Relaxed structures from a DFT study of these cases:
- MoO2Cl2 adsorbed on a full inhibitor layer of hexanethiol (bound by HexSH + OH* → C6H13S* + H2O; 4.5 per nm²) on amorphous Al2O3 with 7.2 OH per nm²
- the reaction [C6H13S]* + MoO2Cl2 → Cl* + [C6H13S]MoO2Cl at a full inhibitor layer of hexanethiol (bound by HexSH + OH* → C6H13S* + H2O; 4.5 per nm²) on amorphous Al2O3 with 7.2 OH per nm²
- the reaction O-H* + MoO2Cl2 → O-MoO2Cl* + HCl at a full inhibitor layer of hexanethiol (bound by HexSH + OH* → C6H13S* + H2O; 4.5 per nm²) on amorphous Al2O3 with 7.2 OH per nm²
- MoO2Cl2 adsorbed on a full inhibitor layer of hexanethiol (bound by HexSH + OH* → C6H13S* + H2O; 4.5 per nm²), less one molecule per cell, on amorphous Al2O3 with 7.2 OH per nm²
- the reaction [C6H13S]* + MoO2Cl2 → Cl* + [C6H13S]MoO2Cl at a full inhibitor layer of hexanethiol (bound by HexSH + OH* → C6H13S* + H2O; 4.5 per nm²), less one molecule per cell, on amorphous Al2O3 with 7.2 OH per nm²
- the reaction O-H* + MoO2Cl2 → O-MoO2Cl* + HCl at a full inhibitor layer of hexanethiol (bound by HexSH + OH* → C6H13S* + H2O; 4.5 per nm²), less one molecule per cell, on amorphous Al2O3 with 7.2 OH per nm²

They can include metastable forms and reference structures, such as a clean host or a free molecule. Learned potentials proposed many of the starting structures, and made any amorphous part.

A slab (Al36C30Cl2H74MoO58S5), relaxed in r2SCAN+rVV10 with the first 52 atoms held:
206
Lattice="10.3634 0 0 -0.0736 10.699 0 0 0 35" pbc="T T F"
H 0.559 4.656 6
H 9.607 0.713 6.199
H 5.632 10.403 6.731
O 0.467 5.129 6.829
O 9.748 10.666 6.761
H 9.216 6.821 7.071
O 5.081 10.394 7.52
H 5.85 3.325 7.611
H 1.074 0.032 7.696
O 8.667 6.339 7.703
O 9.895 2.857 7.856
O 7.309 9.059 7.923
O 7.394 1.112 8.008
O 5.21 2.731 8.013
O 2.407 3.369 8.13
Al 9.449 4.684 8.081
Al 1.776 5.05 8.104
O 2.843 6.349 8.106
Al 8.641 10.293 8.097
O 1.708 0.529 8.281
Al 1.059 2.227 8.485
Al 5.694 1.061 8.626
O 7.882 4.029 8.639
O 9.609 8.793 8.656
Al 8.473 2.212 8.85
Al 5.698 9.097 8.78
Al 8.071 7.672 8.858
O 3.776 9.044 9.201
Al 3.864 3.176 9.336
O 0.419 4.942 9.326
O 9.387 0.712 9.424
Al 3.141 7.388 9.432
O 4.031 1.361 9.509
O 6.329 7.542 9.528
Al 2.936 10.63 9.5
O 5.972 10.427 9.972
Al 6.879 4.149 10.114
O 0.801 2.328 10.245
O 5.134 4.168 10.174
Al 10.305 8.272 10.16
O 1.593 7.613 10.329
O 9.011 7.104 10.36
O 7.605 2.534 10.503
O 2.728 4.054 10.619
Al 0.226 0.58 10.739
O 4.096 6.629 10.674
Al 0.954 4.024 10.781
O 1.936 10.629 10.955
O 7.274 5.504 11.122
Al 5.875 6.843 11.183
O 9.971 9.604 11.252
Al 4.009 4.947 11.604
Al 8.894 5.911 11.681
Al 5.856 10.145 11.652
O 10.031 4.503 11.903
Al 8.044 1.859 12.085
Al 1.973 7.251 12.069
O 9.729 1.273 12.247
O 6.377 8.509 12.181
O 6.801 0.692 12.542
O 2.467 5.642 12.555
O 5.259 5.933 12.635
O 4.546 3.546 12.721
O 0.303 7.434 12.688
Al 2.55 10.404 12.697
O 4.406 10.562 12.65
Al 10.061 9.091 12.899
O 2.788 8.534 13.008
O 7.725 3.205 13.177
O 2.332 1.386 13.378
O 8.587 5.896 13.421
O 0.874 10.167 13.569
Al 6.077 3.545 13.696
Al 0.366 1.15 13.778
Al 3.498 2.612 13.798
Al 9.492 4.312 13.768
O 8.78 8.541 13.933
Al 7.026 8.595 13.923
Al 5.563 0.428 14.011
O 0.256 2.888 14.255
Al 2.186 5.329 14.292
Al 5.187 6.227 14.347
Al 9.725 6.92 14.414
O 5.17 2.075 14.535
O 0.461 5.466 14.511
H 1.162 3.23 14.578
O 2.624 3.735 14.757
Al 2.962 8.203 14.774
O 6.796 10.206 14.766
O 3.47 6.492 14.86
O 6.064 7.57 14.867
O 6.096 4.805 14.96
O 9.414 0.883 15.063
O 8.714 4 15.431
S 0.945 8.149 15.835
S 4.058 9.896 15.772
Al 8.072 0.104 15.947
O 8.644 6.62 15.904
H 5.062 2.394 15.964
Al 9.318 2.465 16.001
Al 7.565 5.199 15.958
H 1.784 10.695 16.094
H 8.469 7.417 16.471
C 2.773 0.079 16.673
H 3.07 1.125 16.688
O 7.777 1.721 16.77
H 0.76 5.986 16.868
Cl 4.798 2.821 17.25
C 1.153 6.94 17.219
H 2.119 3.893 17.428
H 3.057 5.915 17.418
S 8.063 9.162 17.43
S 0.507 2.131 17.508
H 3.198 7.647 17.559
C 2.557 6.8 17.822
H 0.459 7.314 17.975
S 7.026 4.91 18.108
H 2.076 9.256 18.06
C 2.49 10.264 18.09
C 1.425 3.544 18.195
H 0.735 4.352 18.437
H 1.77 0.193 18.504
Mo 7.064 2.16 18.641
H 9.37 4.96 18.666
H 8.656 6.584 18.663
H 10.105 9.259 18.726
H 4.445 9.572 18.713
H 9.303 0.08 18.798
C 9.11 9.695 18.844
H 4.269 0.584 18.888
O 6.612 0.559 18.912
C 8.513 5.55 18.986
C 3.699 10.319 19.006
H 2.888 2.322 19.195
C 2.477 6.708 19.341
O 8.531 2.376 19.439
C 2.173 3.11 19.446
H 4.358 5.692 19.649
H 1.841 5.862 19.623
H 1.958 7.597 19.719
H 2.785 3.957 19.775
H 4.459 7.437 19.76
C 3.83 6.577 20.025
H 7.385 9.513 20.085
C 8.448 9.283 20.151
Cl 5.647 2.98 20.347
H 8.525 8.201 20.287
H 0.939 1.623 20.416
C 8.328 5.468 20.49
C 3.328 10.151 20.474
C 1.29 2.645 20.6
H 0.378 3.249 20.647
H 2.749 9.23 20.618
H 2.734 0.27 20.768
H 8.052 4.448 20.77
H 7.49 6.107 20.785
H 0.061 5.239 20.942
H 9.873 6.897 21.03
H 9.041 0.397 21.146
H 5.177 9.284 21.126
H 5.211 0.332 21.218
C 9.583 5.865 21.261
C 9.024 10.022 21.354
C 4.538 10.132 21.398
C 3.689 6.484 21.539
H 10.09 9.789 21.483
H 3.075 5.609 21.778
H 2.991 2.215 21.86
C 2.02 2.72 21.935
H 3.123 7.351 21.899
H 5.555 5.482 21.983
H 5.654 7.245 22.058
H 2.254 3.769 22.151
C 5.015 6.385 22.277
H 7.189 9.653 22.403
H 8.323 1.824 22.567
C 8.26 9.696 22.636
C 9.39 5.714 22.764
H 1.09 1.062 22.926
C 4.159 10.05 22.869
H 9.143 4.669 22.989
H 8.538 8.692 22.978
C 1.224 2.138 23.092
H 0.217 2.571 23.089
H 8.52 6.304 23.079
H 3.576 9.151 23.083
H 3.626 0.212 23.161
H 6.832 1.268 23.314
H 1.108 5.533 23.26
H 0.497 7.173 23.342
H 4.868 6.351 23.358
C 7.91 1.366 23.469
H 5.041 10.031 23.515
C 0.246 6.131 23.576
C 8.541 0.008 23.763
H 9.612 0.126 23.958
H 8.067 2.064 24.293
C 1.879 2.381 24.445
H 2.884 1.952 24.481
H 1.975 3.452 24.642
H 8.033 10.305 24.684
C 0.031 5.972 25.074
H 1.299 1.943 25.26
H 10.158 4.935 25.325
H 9.563 6.592 25.417
H 0.917 6.259 25.642

A slab (Al36C30ClH73MoO58S5), relaxed in r2SCAN+rVV10 with the first 52 atoms held:
204
Lattice="10.3634 0 0 -0.0736 10.699 0 0 0 35" pbc="T T F"
H 0.559 4.656 6
H 9.607 0.713 6.199
H 5.632 10.403 6.731
O 0.467 5.129 6.829
O 9.748 10.666 6.761
H 9.216 6.821 7.071
O 5.081 10.394 7.52
H 5.85 3.325 7.611
H 1.074 0.032 7.696
O 8.667 6.339 7.703
O 9.895 2.857 7.856
O 7.309 9.059 7.923
O 7.394 1.112 8.008
O 5.21 2.731 8.013
O 2.407 3.369 8.13
Al 9.449 4.684 8.081
Al 1.776 5.05 8.104
O 2.843 6.349 8.106
Al 8.641 10.293 8.097
O 1.708 0.529 8.281
Al 1.059 2.227 8.485
Al 5.694 1.061 8.626
O 7.882 4.029 8.639
O 9.609 8.793 8.656
Al 8.473 2.212 8.85
Al 5.698 9.097 8.78
Al 8.071 7.672 8.858
O 3.776 9.044 9.201
Al 3.864 3.176 9.336
O 0.419 4.942 9.326
O 9.387 0.712 9.424
Al 3.141 7.388 9.432
O 4.031 1.361 9.509
O 6.329 7.542 9.528
Al 2.936 10.63 9.5
O 5.972 10.427 9.972
Al 6.879 4.149 10.114
O 0.801 2.328 10.245
O 5.134 4.168 10.174
Al 10.305 8.272 10.16
O 1.593 7.613 10.329
O 9.011 7.104 10.36
O 7.605 2.534 10.503
O 2.728 4.054 10.619
Al 0.226 0.58 10.739
O 4.096 6.629 10.674
Al 0.954 4.024 10.781
O 1.936 10.629 10.955
O 7.274 5.504 11.122
Al 5.875 6.843 11.183
O 9.971 9.604 11.252
Al 4.009 4.947 11.604
Al 8.893 5.907 11.683
Al 5.869 10.137 11.65
O 10.036 4.49 11.923
Al 8.048 1.858 12.084
Al 1.978 7.254 12.067
O 6.388 8.494 12.168
O 9.748 1.292 12.257
O 6.832 0.666 12.537
O 2.457 5.642 12.554
O 5.246 5.962 12.628
O 4.418 10.545 12.641
O 0.303 7.431 12.688
Al 2.567 10.405 12.687
O 4.525 3.584 12.753
Al 10.064 9.09 12.898
O 2.797 8.531 13.007
O 7.719 3.188 13.186
O 2.336 1.391 13.383
O 8.587 5.899 13.426
O 0.89 10.162 13.546
Al 6.059 3.475 13.743
Al 0.407 1.149 13.769
Al 3.53 2.596 13.844
Al 9.487 4.309 13.781
O 8.78 8.544 13.938
Al 7.018 8.557 13.903
Al 5.569 0.424 14.013
Al 2.18 5.329 14.286
Al 5.173 6.21 14.338
O 0.259 2.863 14.384
Al 9.726 6.923 14.415
O 5.165 2.043 14.495
O 0.457 5.468 14.526
H 1.215 3.233 14.624
O 6.796 10.16 14.743
O 2.577 3.719 14.757
Al 2.962 8.217 14.773
O 3.456 6.496 14.867
O 6.065 7.543 14.871
O 6.074 4.791 14.951
O 9.494 0.827 15.086
O 8.689 3.993 15.416
S 0.929 8.219 15.8
S 4.034 9.939 15.775
Al 8.124 0.009 15.871
H 1.905 0.269 15.938
Al 7.542 5.202 15.922
O 8.643 6.614 15.91
Al 9.338 2.453 15.954
H 8.479 7.399 16.495
C 2.782 0.259 16.586
H 3.217 1.262 16.631
O 7.729 1.658 16.599
H 0.728 6.106 16.901
H 1.766 3.781 17.019
C 1.12 7.067 17.226
H 3.033 6.067 17.431
O 5.028 2.56 17.455
S 8.096 9.16 17.473
H 3.145 7.805 17.583
C 2.52 6.943 17.839
S 10.33 2.45 17.94
H 1.838 9.506 17.913
C 1.307 3.697 18.006
S 6.903 4.841 18.033
H 0.421 7.468 17.965
C 2.313 10.486 17.977
Mo 6.52 2.076 18.073
H 1.593 0.477 18.286
H 0.838 4.648 18.26
H 8.973 6.018 18.375
H 9.535 0.159 18.517
O 6.275 0.459 18.485
H 2.821 2.391 18.794
H 10.095 9.259 18.825
H 4.136 9.684 18.815
C 9.173 9.845 18.8
H 4.051 0.709 18.948
C 2.358 3.347 19.045
H 3.158 4.09 18.959
C 8.396 5.326 18.99
C 3.412 10.478 19.021
H 8.989 4.421 19.136
C 2.436 6.847 19.357
H 1.814 5.992 19.64
H 4.308 5.836 19.741
H 4.426 7.58 19.744
H 1.902 7.729 19.729
C 3.784 6.747 20.057
H 7.487 10.263 20.065
H 7.406 6.841 20.155
C 8.497 9.863 20.163
Cl 6.855 2.61 20.321
C 8.041 5.964 20.319
C 2.888 10.361 20.447
C 1.86 3.317 20.483
H 9.837 7.141 20.51
H 8.395 8.843 20.544
H 1.153 2.49 20.619
H 2.247 9.477 20.552
H 2.313 0.519 20.662
H 9.471 1.025 20.716
H 1.292 4.232 20.696
H 7.461 5.257 20.917
C 9.357 0.024 21.149
H 9.992 5.498 21.095
C 9.309 6.356 21.069
H 4.75 0.453 21.344
H 3.544 2.261 21.312
H 3.737 3.99 21.279
H 4.62 9.409 21.289
H -0.066 10.324 21.276
C 3.005 3.199 21.479
C 4.005 10.295 21.481
C 3.628 6.76 21.573
H 2.966 5.942 21.872
H 3.113 7.679 21.866
H 5.63 7.458 22.033
H 5.452 5.707 22.085
H 9.652 2.76 22.159
C 4.95 6.65 22.317
H 7.645 0.466 22.367
C 8.676 0.12 22.508
C 9.063 6.827 22.496
H 8.267 7.581 22.507
H 0.279 8.278 22.563
C 2.564 3.278 22.933
H 8.535 9.815 22.939
C 3.481 10.27 22.91
H 2.983 0.475 23.13
H 1.875 2.454 23.15
C 9.248 2.528 23.147
H 8.195 2.822 23.147
H 1.982 4.196 23.086
H 8.69 5.985 23.093
H 0.767 6.673 23.065
C -0.047 7.404 23.142
H 2.815 9.418 23.075
H 4.808 6.699 23.398
H 0.089 0.773 23.533
C 9.39 1.048 23.49
H 4.292 10.203 23.639
H 4.397 4.108 23.732
H 4.343 2.349 23.752
C 3.742 3.25 23.897
H 9.773 3.154 23.871
H 8.994 0.879 24.496
C 10.117 7.796 24.599
H 9.302 8.517 24.705
H 3.417 3.272 24.939
H 0.653 8.249 25.02
H 9.865 6.923 25.207

A slab (Al36C30H74O56S5), relaxed in r2SCAN+rVV10 with the first 52 atoms held:
201
Lattice="10.3634 0 0 -0.0736 10.699 0 0 0 32.5" pbc="T T F"
H 0.559 4.656 6
H 9.607 0.713 6.199
H 5.632 10.403 6.731
O 0.467 5.129 6.829
O 9.748 10.666 6.761
H 9.216 6.821 7.071
O 5.081 10.394 7.52
H 5.85 3.325 7.611
H 1.074 0.032 7.696
O 8.667 6.339 7.703
O 9.895 2.857 7.856
O 7.309 9.059 7.923
O 7.394 1.112 8.008
O 5.21 2.731 8.013
O 2.407 3.369 8.13
Al 9.449 4.684 8.081
Al 1.776 5.05 8.104
O 2.843 6.349 8.106
Al 8.641 10.293 8.097
O 1.708 0.529 8.281
Al 1.059 2.227 8.485
Al 5.694 1.061 8.626
O 7.882 4.029 8.639
O 9.609 8.793 8.656
Al 8.473 2.212 8.85
Al 5.698 9.097 8.78
Al 8.071 7.672 8.858
O 3.776 9.044 9.201
Al 3.864 3.176 9.336
O 0.419 4.942 9.326
O 9.387 0.712 9.424
Al 3.141 7.388 9.432
O 4.031 1.361 9.509
O 6.329 7.542 9.528
Al 2.936 10.63 9.5
O 5.972 10.427 9.972
Al 6.879 4.149 10.114
O 0.801 2.328 10.245
O 5.134 4.168 10.174
Al 10.305 8.272 10.16
O 1.593 7.613 10.329
O 9.011 7.104 10.36
O 7.605 2.534 10.503
O 2.728 4.054 10.619
Al 0.226 0.58 10.739
O 4.096 6.629 10.674
Al 0.954 4.024 10.781
O 1.936 10.629 10.955
O 7.274 5.504 11.122
Al 5.875 6.843 11.183
O 9.971 9.604 11.252
Al 4.009 4.947 11.604
Al 5.876 10.139 11.645
Al 8.894 5.913 11.69
O 10.037 4.5 11.926
Al 8.052 1.874 12.086
Al 1.976 7.247 12.068
O 6.402 8.488 12.147
O 9.746 1.288 12.247
O 6.803 0.711 12.508
O 2.46 5.639 12.566
O 5.242 5.969 12.635
O 4.413 10.542 12.616
O 0.309 7.43 12.701
Al 2.569 10.399 12.681
O 4.536 3.588 12.762
Al 10.065 9.082 12.899
O 2.801 8.523 13.005
O 7.735 3.197 13.21
O 2.337 1.387 13.383
O 8.59 5.914 13.435
O 0.9 10.151 13.538
Al 0.41 1.136 13.754
Al 3.521 2.603 13.838
Al 6.065 3.477 13.769
Al 9.475 4.322 13.793
Al 7.019 8.521 13.875
Al 5.563 0.435 13.977
O 8.79 8.541 13.966
O 0.239 2.86 14.34
Al 2.175 5.328 14.299
Al 5.17 6.206 14.35
O 5.149 2.043 14.511
Al 9.71 6.925 14.464
H 1.177 3.222 14.62
O 0.456 5.485 14.557
O 6.791 10.134 14.635
O 2.574 3.717 14.766
Al 2.942 8.222 14.769
O 3.443 6.501 14.896
O 6.042 7.556 14.868
O 9.486 0.781 15.037
O 6.086 4.799 14.972
O 8.727 4.009 15.458
S 4.103 9.918 15.715
Al 8.003 10.684 15.78
Al 9.32 2.412 15.894
O 8.599 6.623 15.944
S 0.938 8.272 15.867
Al 7.542 5.151 16.025
H 1.994 0.202 16.172
O 7.658 1.652 16.339
H 3.342 1.297 16.534
C 2.977 0.27 16.634
H 8.433 7.367 16.558
H 7.069 2.012 17.011
H 1.504 4.089 16.991
H 1.171 6.188 17.071
C 1.351 7.228 17.336
H 4.684 5.224 17.542
H 2.424 7.351 17.518
S 7.82 9.321 17.514
S 0.18 2.215 17.72
H 5.625 6.711 17.777
C 1.023 3.818 17.931
S 6.983 4.715 18.117
H 2.634 9.478 18.147
C 2.848 10.55 18.093
H 0.271 4.572 18.18
C 5.429 5.71 18.178
H 4.99 10.495 18.35
H 2.061 0.366 18.531
H 9.878 7.295 18.458
C 0.547 7.647 18.56
H 0.499 8.737 18.598
H 8.363 0.691 18.658
H 2.798 2.948 18.768
H 9.656 10.303 18.771
C 8.569 10.352 18.84
C 4.182 0.158 18.891
H 4.291 1.246 18.985
C 2.058 3.71 19.038
H 2.604 4.657 19.084
C 4.924 5.813 19.605
H 3.937 6.291 19.578
H 1.287 6.052 19.812
C 1.148 7.134 19.864
H 4.768 4.805 20.004
H 2.149 7.568 19.994
H 5.941 7.622 20.16
H 4.199 9.139 20.192
C 8.099 9.939 20.221
H 7.01 10.025 20.273
C 4.084 10.228 20.283
H 1.064 2.376 20.404
C 1.468 3.394 20.407
H 8.335 8.886 20.403
C 5.816 6.603 20.548
H 0.605 4.048 20.592
H 6.817 6.16 20.57
H 1.966 10.016 20.628
H 9.65 7.07 20.939
H 4.954 10.576 20.851
H 2.673 0.895 21.035
H 8.609 1.17 21.085
C 0.3 7.463 21.086
C 2.822 10.523 21.087
H 9.908 0.009 21.245
H 0.197 8.551 21.179
C 8.816 0.114 21.296
H 3.386 2.983 21.304
C 2.475 3.551 21.538
H 2.79 4.599 21.605
H 4.189 6.971 21.907
C 5.239 6.65 21.956
H 0.875 5.804 22.321
H 5.221 5.636 22.375
C 0.877 6.897 22.378
H 1.928 7.193 22.463
H 5.941 8.6 22.491
C 2.95 10.093 22.54
H 3.225 9.038 22.61
C 8.267 10.471 22.7
H 1.668 2.036 22.829
H 7.188 10.658 22.773
C 1.936 3.096 22.888
H 7.062 7.312 22.87
C 6 7.581 22.887
H 8.398 9.397 22.877
H 1.001 3.628 23.101
H 2.016 10.23 23.092
H 3.728 10.666 23.053
H 8.941 1.625 23.615
H 9.435 7.055 23.572
C 0.123 7.349 23.621
H 10.134 0.35 23.729
H 0.155 8.437 23.722
C 9.058 0.55 23.794
H 3.866 2.794 23.83
C 2.927 3.321 24.021
H 3.164 4.384 24.124
C 5.486 7.551 24.319
H 4.429 7.823 24.364
H 0.548 6.916 24.528
H 5.587 6.552 24.75
H 2.538 2.971 24.978
H 6.034 8.247 24.957
C 8.552 0.196 25.185
H 7.482 0.399 25.272
H 8.628 9.832 25.394
H 9.065 0.765 25.962

A slab (Al36C30Cl2H74MoO58S5), relaxed in r2SCAN+rVV10 with the first 52 atoms held:
206
Lattice="10.3634 0 0 -0.0736 10.699 0 0 0 35" pbc="T T F"
H 0.559 4.656 6
H 9.607 0.713 6.199
H 5.632 10.403 6.731
O 0.467 5.129 6.829
O 9.748 10.666 6.761
H 9.216 6.821 7.071
O 5.081 10.394 7.52
H 5.85 3.325 7.611
H 1.074 0.032 7.696
O 8.667 6.339 7.703
O 9.895 2.857 7.856
O 7.309 9.059 7.923
O 7.394 1.112 8.008
O 5.21 2.731 8.013
O 2.407 3.369 8.13
Al 9.449 4.684 8.081
Al 1.776 5.05 8.104
O 2.843 6.349 8.106
Al 8.641 10.293 8.097
O 1.708 0.529 8.281
Al 1.059 2.227 8.485
Al 5.694 1.061 8.626
O 7.882 4.029 8.639
O 9.609 8.793 8.656
Al 8.473 2.212 8.85
Al 5.698 9.097 8.78
Al 8.071 7.672 8.858
O 3.776 9.044 9.201
Al 3.864 3.176 9.336
O 0.419 4.942 9.326
O 9.387 0.712 9.424
Al 3.141 7.388 9.432
O 4.031 1.361 9.509
O 6.329 7.542 9.528
Al 2.936 10.63 9.5
O 5.972 10.427 9.972
Al 6.879 4.149 10.114
O 0.801 2.328 10.245
O 5.134 4.168 10.174
Al 10.305 8.272 10.16
O 1.593 7.613 10.329
O 9.011 7.104 10.36
O 7.605 2.534 10.503
O 2.728 4.054 10.619
Al 0.226 0.58 10.739
O 4.096 6.629 10.674
Al 0.954 4.024 10.781
O 1.936 10.629 10.955
O 7.274 5.504 11.122
Al 5.875 6.843 11.183
O 9.971 9.604 11.252
Al 4.009 4.947 11.604
Al 5.894 10.119 11.648
Al 8.888 5.91 11.69
O 10.042 4.521 11.929
Al 8.058 1.861 12.084
Al 2 7.253 12.064
O 9.755 1.292 12.238
O 6.393 8.46 12.195
O 6.843 0.665 12.53
O 2.485 5.651 12.576
O 5.232 5.985 12.627
O 4.423 10.535 12.593
O 4.545 3.574 12.735
O 0.339 7.458 12.712
Al 2.576 10.425 12.677
Al 10.095 9.12 12.9
O 2.803 8.54 13.002
O 7.734 3.18 13.199
O 2.329 1.417 13.352
O 8.608 5.946 13.452
O 0.913 10.187 13.56
Al 0.401 1.181 13.757
Al 3.525 2.609 13.824
Al 6.064 3.408 13.757
Al 9.5 4.356 13.821
Al 7.084 8.453 13.903
Al 5.568 0.39 13.978
O 8.836 8.575 13.958
O 0.228 2.909 14.338
Al 2.216 5.331 14.312
Al 5.169 6.137 14.34
Al 9.819 6.972 14.42
O 5.136 1.997 14.476
O 0.5 5.5 14.533
H 1.148 3.257 14.653
O 6.766 10.044 14.668
O 2.613 3.729 14.77
Al 2.926 8.241 14.765
O 6.014 4.703 14.939
O 3.493 6.543 14.891
O 6.412 7.203 14.896
O 9.448 0.864 15.011
O 8.629 4.12 15.448
Al 7.48 5.507 15.704
S 4.081 9.962 15.665
Al 8.084 0.012 15.774
Al 9.191 2.497 15.903
O 8.832 6.692 15.933
S 0.973 8.28 15.88
H 1.932 0.205 15.975
O 7.562 1.657 16.306
H 3.236 1.36 16.362
C 2.888 0.33 16.482
H 8.657 7.425 16.558
H 7.028 1.914 17.078
H 0.377 6.369 17.164
H 2.113 6.655 17.305
C 1.132 7.136 17.332
S 7.983 9.246 17.418
S 0.162 2.287 17.661
Cl 6.816 5.614 17.814
C 2.723 10.637 17.941
H 2.658 9.55 17.991
H 4.913 0.145 18.272
H 1.86 0.337 18.337
H 10.244 4.584 18.322
H 0.294 8.786 18.436
O 6.449 2.563 18.635
C 0.885 7.889 18.641
C 3.973 0.41 18.773
H 3.94 1.504 18.823
H 8.852 3.62 18.791
C 9.942 3.634 18.762
H 7.718 0.391 18.941
H 3.796 6.899 19.028
C 8.088 10.097 19.036
S 3.816 4.533 19.082
H 1.836 8.237 19.053
H 9.136 10.23 19.313
H 9.535 6.806 19.391
C 0.188 7.067 19.714
H 6.304 9.117 19.696
Mo 5.805 3.595 19.823
H 0.715 6.118 19.848
C 4.144 6.211 19.803
H 5.221 6.381 19.885
H 1.235 3.493 20.128
H 7.771 8.253 20.1
C 7.33 9.256 20.053
H 3.932 9.436 20.122
C 0.139 3.499 20.167
C 3.898 10.533 20.182
H 0.036 1.373 20.536
H 1.78 10.536 20.629
H 4.887 0.142 20.693
H 10.214 4.404 20.714
H 8.914 2.238 20.889
H 9.972 8.766 20.904
C 2.782 0.255 21.036
H 2.678 1.346 20.982
C 10.008 2.301 20.965
O 5.31 2.539 21.041
Cl 7.361 4.795 20.984
H 2.372 6.192 21.003
C 0.156 7.827 21.037
C 3.433 6.422 21.125
H 1.179 8.121 21.305
H 6.953 0.188 21.388
H 3.497 7.493 21.36
C 7.314 9.88 21.44
H 8.34 10.017 21.797
H 4.049 4.558 22.005
H 8.87 6.813 21.966
H 5.513 8.886 22.065
C 9.914 7.046 22.194
C 3.984 5.616 22.291
H 0.061 6.08 22.283
C 0.044 2.413 22.431
C 6.533 9.039 22.442
H 1.139 2.464 22.508
H 5.005 5.943 22.524
H 6.984 8.04 22.509
C 2.874 10.524 22.487
H 2.984 9.438 22.565
H 10.032 3.365 22.831
H 3.843 0.277 22.921
H 10.242 0.322 22.888
H 2.093 0.111 23.101
H 8.798 1.247 23.237
C 9.891 1.276 23.3
H 2.084 5.418 23.268
C 3.105 5.724 23.529
C 10.001 7.792 23.518
H 9.469 8.745 23.467
H 3.038 6.774 23.843
H 0.678 8.011 23.776
C 6.46 9.653 23.833
H 6.029 10.658 23.76
H 7.476 9.787 24.223
H 9.569 7.213 24.337
H 3.678 3.833 24.363
H 4.614 8.703 24.448
C 3.594 4.875 24.694
H 1.044 1.424 24.846
C 10.319 1.398 24.755
C 5.644 8.806 24.799
H 6.065 7.801 24.888
H 4.605 5.19 24.975
H 9.932 2.32 25.198
H 9.954 0.562 25.355
H 1.66 4.629 25.638
H 5.612 9.245 25.798
C 2.668 4.96 25.899
H 2.593 5.988 26.263
H 3.019 4.338 26.724
